Relaxed crystal structures

SnO (Cmce), relaxed in rev-vdW-DF2:
{"group": "Cmce", "cell": {"a": 4.591, "b": 5.187, "c": 12.192}, "sites": [["Sn", "8f", 0, 0.185, 0.1139], ["O", "8f", 0, 0.2229, 0.9377]]}

Li2O2 (P63/mmc), relaxed in rev-vdW-DF2:
{"group": "P6_3/mmc", "cell": {"a": 3.137, "c": 7.635}, "sites": [["Li", "2a", 0, 0, 0], ["Li", "2c", "1/3", "2/3", 0.25], ["O", "4f", "1/3", "2/3", 0.6486]]}

OF2 (Imm2), relaxed in rev-vdW-DF2:
{"group": "Imm2", "cell": {"a": 3.288, "b": 5.253, "c": 5.507}, "sites": [["O", "2a", 0, 0, 0.5], ["F", "4d", 0, 0.2141, 0.341]]}

Na2O2 (P63/mmc), relaxed in rev-vdW-DF2:
{"group": "P6_3/mmc", "cell": {"a": 3.713, "c": 8.394}, "sites": [["Na", "2a", 0, 0, 0], ["Na", "2c", "1/3", "2/3", 0.25], ["O", "4f", "1/3", "2/3", 0.6566]]}

OF (C2), relaxed in rev-vdW-DF2:
{"group": "I2", "cell": {"a": 6.323, "b": 3.786, "c": 5.333, "beta": 77.38}, "sites": [["O", "4c", 0.0564, 0, 0.0749], ["F", "4c", 0.2521, 0.2936, -0.0046]]}

Li3(O2)F (P63/mmc), relaxed in rev-vdW-DF2:
{"group": "P6_3/mmc", "cell": {"a": 3.067, "c": 12.237}, "sites": [["F", "2a", 0, 0, 0], ["Li", "2b", 0, 0, 0.25], ["Li", "4f", "2/3", "1/3", 0.0941], ["O", "4f", "1/3", "2/3", 0.1871]]}

Cl2O (Imm2), relaxed in rev-vdW-DF2:
{"group": "Imm2", "cell": {"a": 3.758, "b": 6.149, "c": 6.182}, "sites": [["O", "2a", 0, 0, 0.5], ["Cl", "4d", 0, 0.2327, 0.3432]]}

BaMg(O2)2 (P4/mmm), relaxed in rev-vdW-DF2:
{"group": "P4/mmm", "cell": {"a": 4.211, "c": 4.791}, "sites": [["Mg", "1a", 0, 0, 0], ["Ba", "1d", 0.5, 0.5, 0.5], ["O", "4i", 0, 0.5, 0.1583]]}

Li4(O2)F2 (P63/mmc), relaxed in rev-vdW-DF2:
{"group": "P6_3/mmc", "cell": {"a": 3.024, "c": 16.833}, "sites": [["Li", "2a", 0, 0, 0], ["F", "4f", "1/3", "2/3", 0.0676], ["Li", "4f", "2/3", "1/3", 0.1363], ["O", "4e", 0, 0, 0.2043], ["Li", "2c", "1/3", "2/3", 0.25]]}

Li3(O2)F (R-3c), relaxed in rev-vdW-DF2:
{"group": "R-3c", "cell": {"a": 5.181, "c": 13.025}, "sites": [["F", "6b", 0, 0, 0], ["Li", "18e", 0.3517, 0, 0.25], ["O", "12c", 0, 0, 0.1909]]}

Li3(O2)F (R-3m), relaxed in rev-vdW-DF2:
{"group": "R-3m", "cell": {"a": 3.067, "c": 36.62}, "sites": [["Li", "3a", 0, 0, 0], ["Li", "3b", 0, 0, 0.5], ["Li", "6c", 0, 0, 0.281], ["Li", "6c", 0, 0, 0.1044], ["O", "6c", 0, 0, 0.3644], ["O", "6c", 0, 0, 0.4066], ["F", "6c", 0, 0, 0.1975]]}
